Relaxed structures: P63/mmc Mo2GaC(0001) on I41/a SrZnF4(101)

8 cells of Mo2GaC(0001) on 2 of SrZnF4(101), with [1-100] along [010]; the film is strained by +4.7% and +2.9% in the plane and −5.0% along its normal. The learned potential PET-MAD placed the film on the substrate, for up to three pairs of terminations. DFT then relaxed up to 6 Å on each side of the interface, with the rest of the substrate held and the rest of the film rigid, and the same atoms of each slab alone.

The interface (16 C, 64 F, 16 Ga, 32 Mo, 16 Sr and 16 Zn atoms), relaxed in r2SCAN+rVV10:
160
Lattice="5.4266 0 0 0 12.7616 0 0 0 44.8" pbc="T T F"
F 4.399 0.715 6.889
F 1.685 7.096 6.889
Zn 5.367 2.124 7.665
F 1.277 3.637 7.651
Zn 2.653 8.505 7.665
F 3.99 10.018 7.651
F 4.203 3.663 7.891
F 1.49 10.044 7.891
Sr 0.178 5.718 8.263
Sr 2.891 12.099 8.263
F 1.435 1.212 8.527
F 4.148 7.593 8.527
F 4.235 1.173 9.533
F 1.522 7.554 9.533
Sr 2.667 3.136 9.62
Sr 5.38 9.517 9.62
F 3.732 5.376 10.055
F 1.019 11.756 10.055
F 0.99 4.763 10.407
F 3.703 11.144 10.407
Zn 0.089 0.459 10.826
Zn 2.802 6.84 10.826
F 1.324 1.881 11.249
F 4.038 8.261 11.249
F 4.05 3.1 11.67
F 1.337 9.481 11.67
Zn 0 4.379 12.029
Zn 2.713 10.76 12.029
F 4.517 0.285 12.464
F 1.803 6.666 12.464
F 4.517 5.867 12.839
F 1.803 12.248 12.839
Sr 2.713 1.766 13.257
F 1.366 3.859 13.279
Sr 0 8.146 13.257
F 4.079 10.239 13.279
F 4.061 3.44 14.463
Sr 2.713 5.533 14.485
F 1.348 9.821 14.463
Sr 0 11.914 14.485
F 0.91 1.431 14.903
F 3.623 7.812 14.903
F 3.623 0.633 15.279
F 0.91 7.013 15.279
Zn 0 2.919 15.713
Zn 2.713 9.3 15.713
F 1.366 4.214 16.11
F 4.079 10.595 16.11
F 4.061 5.393 16.544
F 1.348 11.773 16.544
Zn 2.713 0.306 16.941
Zn 0 6.687 16.941
F 4.517 2.593 17.375
F 1.803 8.974 17.375
F 1.803 1.794 17.751
F 4.517 8.175 17.751
Sr 2.713 4.073 18.169
F 1.366 6.166 18.191
Sr 0 10.454 18.169
F 4.079 12.547 18.191
Sr 0 1.46 19.397
F 4.061 5.747 19.375
Sr 2.713 7.84 19.397
F 1.348 12.128 19.375
F 0.91 3.739 19.815
F 3.623 10.12 19.815
F 3.623 2.94 20.19
F 0.91 9.321 20.19
Zn 0.041 5.303 20.585
Zn 2.765 11.669 20.56
F 4.194 0.101 21.044
F 1.485 6.47 21.081
F 1.484 1.197 21.284
F 4.21 7.527 21.283
Zn 2.83 2.435 21.873
Zn 0.074 8.825 21.858
F 4.812 5.051 22.416
F 2.133 11.447 22.386
F 2.151 4.106 22.61
F 4.796 10.48 22.653
F 1.764 8.564 22.783
F 4.413 2.032 22.941
Sr 0.183 12.685 23.066
Sr 2.855 6.376 23.187
F 1.817 1.664 23.73
F 4.517 8.135 23.689
Sr 0.327 3.649 24.116
Sr 2.942 10.088 24.199
F 4.062 12.528 25.084
F 1.742 7.858 25.305
F 1.226 11.307 25.289
Zn 2.702 1.354 25.431
F 3.831 3.216 25.378
F 1.659 5.091 25.416
F 4.289 6.05 25.359
Zn 5.1 8.22 25.507
Mo 1.399 11.14 27.392
Mo 4.133 12.694 27.393
Mo 4.111 3.09 27.455
Mo 1.482 4.749 27.452
Mo 4.218 6.296 27.454
Mo 1.517 7.929 27.459
Mo 1.439 1.524 27.603
Mo 4.203 9.436 27.573
C 4.998 1.519 28.501
C 2.337 3.163 28.534
C 5.1 4.686 28.472
C 2.413 6.324 28.503
C 2.332 9.555 28.476
C 5.068 11.108 28.489
C 2.359 12.642 28.483
C 5.133 7.856 28.567
Mo 3.248 11.103 29.649
Mo 3.248 1.507 29.689
Mo 0.525 3.148 29.675
Mo 3.284 4.726 29.657
Mo 0.596 6.296 29.667
Mo 3.276 7.889 29.686
Mo 0.585 9.513 29.679
Mo 0.515 12.663 29.659
Ga 1.438 1.525 31.644
Ga 4.151 3.12 31.644
Ga 1.438 4.715 31.644
Ga 4.151 6.311 31.644
Ga 1.438 7.906 31.644
Ga 4.151 9.501 31.644
Ga 1.438 11.096 31.644
Ga 4.151 12.691 31.644
Mo 3.256 1.525 33.629
Mo 0.542 3.12 33.629
Mo 3.256 4.716 33.629
Mo 0.542 6.311 33.629
Mo 3.256 7.906 33.629
Mo 0.542 9.501 33.629
Mo 3.256 11.096 33.629
Mo 0.542 12.692 33.629
C 5.068 1.526 34.746
C 2.355 3.121 34.746
C 5.068 4.716 34.746
C 2.355 6.311 34.746
C 5.068 7.907 34.746
C 2.355 9.502 34.746
C 5.068 11.097 34.746
C 2.355 12.692 34.746
Mo 1.451 1.525 35.858
Mo 4.165 3.12 35.858
Mo 1.451 4.715 35.858
Mo 4.165 6.31 35.858
Mo 1.451 7.905 35.858
Mo 4.165 9.501 35.858
Mo 1.451 11.096 35.858
Mo 4.165 12.691 35.858
Ga 3.256 1.529 37.889
Ga 0.543 3.124 37.889
Ga 3.256 4.719 37.889
Ga 0.543 6.314 37.889
Ga 3.256 7.91 37.889
Ga 0.543 9.505 37.889
Ga 3.256 11.1 37.889
Ga 0.543 12.695 37.889

The strained slab of P63/mmc Mo2GaC(0001) alone (16 C, 16 Ga and 32 Mo atoms), relaxed in r2SCAN+rVV10:
64
Lattice="5.4266 0 0 0 12.7616 0 0 0 24" pbc="T T F"
Mo 1.394 1.525 6.772
Mo 4.107 3.12 6.772
Mo 1.394 4.715 6.772
Mo 4.107 6.31 6.772
Mo 1.394 7.906 6.772
Mo 4.107 9.501 6.772
Mo 1.394 11.096 6.772
Mo 4.107 12.691 6.772
C 5.013 1.525 7.8
C 2.299 3.12 7.8
C 5.013 4.715 7.8
C 2.299 6.311 7.8
C 5.013 7.906 7.8
C 2.299 9.501 7.8
C 5.013 11.096 7.8
C 2.299 12.691 7.8
Mo 3.204 1.525 8.957
Mo 0.49 3.12 8.957
Mo 3.204 4.715 8.957
Mo 0.49 6.311 8.957
Mo 3.204 7.906 8.957
Mo 0.49 9.501 8.957
Mo 3.204 11.096 8.957
Mo 0.49 12.691 8.957
Ga 1.38 1.525 10.948
Ga 4.094 3.12 10.948
Ga 1.38 4.715 10.948
Ga 4.094 6.31 10.948
Ga 1.38 7.906 10.948
Ga 4.094 9.501 10.948
Ga 1.38 11.096 10.948
Ga 4.094 12.691 10.948
Mo 3.198 1.525 12.934
Mo 0.485 3.12 12.934
Mo 3.198 4.715 12.934
Mo 0.485 6.311 12.934
Mo 3.198 7.906 12.934
Mo 0.485 9.501 12.934
Mo 3.198 11.096 12.934
Mo 0.485 12.691 12.934
C 5.011 1.526 14.051
C 2.297 3.121 14.051
C 5.011 4.716 14.051
C 2.297 6.311 14.051
C 5.011 7.906 14.051
C 2.297 9.502 14.051
C 5.011 11.097 14.051
C 2.297 12.692 14.051
Mo 1.394 1.524 15.162
Mo 4.107 3.12 15.162
Mo 1.394 4.715 15.162
Mo 4.107 6.31 15.162
Mo 1.394 7.905 15.162
Mo 4.107 9.5 15.162
Mo 1.394 11.096 15.162
Mo 4.107 12.691 15.162
Ga 3.199 1.529 17.194
Ga 0.485 3.124 17.194
Ga 3.199 4.719 17.194
Ga 0.485 6.314 17.194
Ga 3.199 7.909 17.194
Ga 0.485 9.505 17.194
Ga 3.199 11.1 17.194
Ga 0.485 12.695 17.194

The interface (16 C, 64 F, 16 Ga, 32 Mo, 16 Sr and 16 Zn atoms), relaxed in r2SCAN+rVV10:
160
Lattice="5.4266 0 0 0 12.7616 0 0 0 44.8" pbc="T T F"
F 4.399 0.715 6.684
F 1.685 7.096 6.684
F 1.277 3.637 7.446
F 3.99 10.018 7.446
Zn 5.367 2.124 7.46
Zn 2.653 8.505 7.46
F 4.203 3.663 7.686
F 1.49 10.044 7.686
Sr 0.178 5.718 8.058
Sr 2.891 12.099 8.058
F 1.435 1.212 8.322
F 4.148 7.593 8.322
F 4.235 1.173 9.328
F 1.522 7.554 9.328
Sr 2.667 3.136 9.415
Sr 5.38 9.517 9.415
F 3.732 5.376 9.851
F 1.019 11.756 9.851
F 0.99 4.763 10.202
F 3.703 11.144 10.202
Zn 0.089 0.459 10.621
Zn 2.802 6.84 10.621
F 1.324 1.881 11.044
F 4.038 8.261 11.044
F 4.05 3.1 11.465
F 1.337 9.481 11.465
Zn 0 4.379 11.824
Zn 2.713 10.76 11.824
F 4.517 0.285 12.259
F 1.803 6.666 12.259
F 4.517 5.867 12.634
F 1.803 12.248 12.634
Sr 2.713 1.766 13.052
F 1.366 3.859 13.074
Sr 0 8.146 13.052
F 4.079 10.239 13.074
F 4.061 3.44 14.258
Sr 2.713 5.533 14.28
F 1.348 9.821 14.258
Sr 0 11.914 14.28
F 0.91 1.431 14.698
F 3.623 7.812 14.698
F 3.623 0.633 15.074
F 0.91 7.013 15.074
Zn 0 2.919 15.508
Zn 2.713 9.3 15.508
F 1.366 4.214 15.905
F 4.079 10.595 15.905
F 4.061 5.393 16.339
F 1.348 11.773 16.339
Zn 2.713 0.306 16.736
Zn 0 6.687 16.736
F 4.517 2.593 17.17
F 1.803 8.974 17.17
F 1.803 1.794 17.546
F 4.517 8.175 17.546
Sr 2.713 4.073 17.964
F 1.366 6.166 17.986
Sr 0 10.454 17.964
F 4.079 12.547 17.986
Sr 0 1.46 19.192
F 4.061 5.747 19.17
Sr 2.713 7.84 19.192
F 1.348 12.128 19.17
F 0.91 3.739 19.61
F 3.623 10.12 19.61
F 3.623 2.94 19.985
F 0.91 9.321 19.985
Zn 0.005 5.234 20.393
Zn 2.677 11.563 20.45
F 4.062 0.108 20.815
F 1.337 6.548 20.798
F 4.109 7.661 21.202
F 1.343 1.309 21.269
Zn 2.762 2.558 21.638
Zn 0.05 8.9 21.687
F 4.516 4.822 22.011
F 1.9 11.297 22.195
F 1.834 4.047 22.392
F 4.63 10.408 22.56
Sr 2.7 6.35 22.825
F 1.535 8.537 22.831
Sr 5.424 12.719 22.836
F 4.113 2.051 22.9
Sr 0.064 3.717 23.994
F 4.186 7.997 23.966
F 1.348 1.494 24.199
Sr 2.838 10.008 24.238
F 0.895 5.964 24.421
F 3.613 12.381 24.397
F 3.734 5.244 24.66
Zn 4.832 6.809 25.389
Zn 2.614 0.82 25.562
F 1.509 11.534 25.837
F 1.74 8.463 25.911
F 4.526 3.033 26.077
Ga 4.356 9.899 27.562
Ga 4.211 0.393 27.713
Ga 1.848 1.818 27.698
Ga 4.414 6.858 27.684
Ga 1.606 11.467 27.738
Ga 4.337 3.52 27.835
Ga 1.718 5.18 27.829
Ga 1.761 8.35 27.753
Mo 0.751 0.364 29.691
Mo 0.815 3.542 29.695
Mo 3.529 5.164 29.737
Mo 0.796 6.753 29.736
Mo 0.773 9.922 29.685
Mo 3.465 11.536 29.735
Mo 3.496 1.956 29.812
Mo 3.509 8.322 29.763
C 2.551 0.342 30.844
C 5.314 1.953 30.837
C 2.61 3.562 30.848
C 5.339 5.135 30.82
C 2.601 6.746 30.85
C 5.315 8.346 30.838
C 2.57 9.937 30.822
C 5.291 11.522 30.798
Mo 1.7 5.139 31.948
Mo 4.401 9.939 31.94
Mo 1.656 11.52 31.942
Mo 4.397 0.344 31.955
Mo 1.665 1.951 31.958
Mo 4.431 3.567 31.961
Mo 4.416 6.732 31.962
Mo 1.679 8.353 31.961
Ga 0.789 0.358 33.95
Ga 3.502 1.954 33.95
Ga 0.789 3.549 33.95
Ga 3.502 5.144 33.95
Ga 0.789 6.739 33.95
Ga 3.502 8.335 33.95
Ga 0.789 9.93 33.95
Ga 3.502 11.525 33.95
Mo 4.401 0.361 35.952
Mo 1.688 1.956 35.952
Mo 4.401 3.551 35.952
Mo 1.688 5.146 35.952
Mo 4.401 6.742 35.952
Mo 1.688 8.337 35.952
Mo 4.401 9.932 35.952
Mo 1.688 11.527 35.952
C 2.593 0.361 37.134
C 5.306 1.956 37.134
C 2.593 3.551 37.134
C 5.306 5.146 37.134
C 2.593 6.742 37.134
C 5.306 8.337 37.134
C 2.593 9.932 37.134
C 5.306 11.527 37.134
Mo 0.777 0.361 38.095
Mo 3.49 1.956 38.095
Mo 0.777 3.551 38.095
Mo 3.49 5.146 38.095
Mo 0.777 6.742 38.095
Mo 3.49 8.337 38.095
Mo 0.777 9.932 38.095
Mo 3.49 11.527 38.095

The strained slab of P63/mmc Mo2GaC(0001) alone (16 C, 16 Ga and 32 Mo atoms), relaxed in r2SCAN+rVV10:
64
Lattice="5.4266 0 0 0 12.7616 0 0 0 24" pbc="T T F"
Ga 4.367 0.335 6.789
Ga 1.654 1.93 6.789
Ga 4.367 3.525 6.789
Ga 1.654 5.12 6.789
Ga 4.367 6.715 6.789
Ga 1.654 8.311 6.789
Ga 4.367 9.906 6.789
Ga 1.654 11.501 6.789
Mo 0.753 0.334 8.836
Mo 3.466 1.929 8.836
Mo 0.753 3.524 8.836
Mo 3.466 5.119 8.836
Mo 0.753 6.715 8.836
Mo 3.466 8.31 8.836
Mo 0.753 9.905 8.836
Mo 3.466 11.5 8.836
C 2.562 0.334 9.934
C 5.276 1.929 9.934
C 2.562 3.524 9.934
C 5.276 5.119 9.934
C 2.562 6.715 9.934
C 5.276 8.31 9.934
C 2.562 9.905 9.934
C 5.276 11.5 9.934
Mo 4.369 0.334 11.046
Mo 1.656 1.929 11.046
Mo 4.369 3.524 11.046
Mo 1.656 5.119 11.046
Mo 4.369 6.715 11.046
Mo 1.656 8.31 11.046
Mo 4.369 9.905 11.046
Mo 1.656 11.5 11.046
Ga 0.76 0.333 13.049
Ga 3.473 1.928 13.049
Ga 0.76 3.523 13.049
Ga 3.473 5.119 13.049
Ga 0.76 6.714 13.049
Ga 3.473 8.309 13.049
Ga 0.76 9.904 13.049
Ga 3.473 11.499 13.049
Mo 4.372 0.336 15.051
Mo 1.659 1.931 15.051
Mo 4.372 3.526 15.051
Mo 1.659 5.121 15.051
Mo 4.372 6.716 15.051
Mo 1.659 8.312 15.051
Mo 4.372 9.907 15.051
Mo 1.659 11.502 15.051
C 2.564 0.335 16.233
C 5.277 1.931 16.233
C 2.564 3.526 16.233
C 5.277 5.121 16.233
C 2.564 6.716 16.233
C 5.277 8.311 16.233
C 2.564 9.907 16.233
C 5.277 11.502 16.233
Mo 0.748 0.335 17.194
Mo 3.461 1.931 17.194
Mo 0.748 3.526 17.194
Mo 3.461 5.121 17.194
Mo 0.748 6.716 17.194
Mo 3.461 8.311 17.194
Mo 0.748 9.907 17.194
Mo 3.461 11.502 17.194
